Relaxed crystal structures

TiCuGeAs (P4/nmm), relaxed in r2SCAN:
{"group": "P4/nmm", "origin": 2, "cell": {"a": 3.605, "c": 9.329}, "sites": [["Ti", "2c", 0.25, 0.25, 0.2786], ["Cu", "2a", 0.75, 0.25, 0], ["Ge", "2b", 0.75, 0.25, 0.5], ["As", "2c", 0.25, 0.25, 0.815]]}

ZrCuGeSi (P4/nmm), relaxed in r2SCAN:
{"group": "P4/nmm", "origin": 2, "cell": {"a": 3.745, "c": 9.132}, "sites": [["Zr", "2c", 0.25, 0.25, 0.2594], ["Cu", "2a", 0.75, 0.25, 0], ["Ge", "2b", 0.75, 0.25, 0.5], ["Si", "2c", 0.25, 0.25, 0.8377]]}
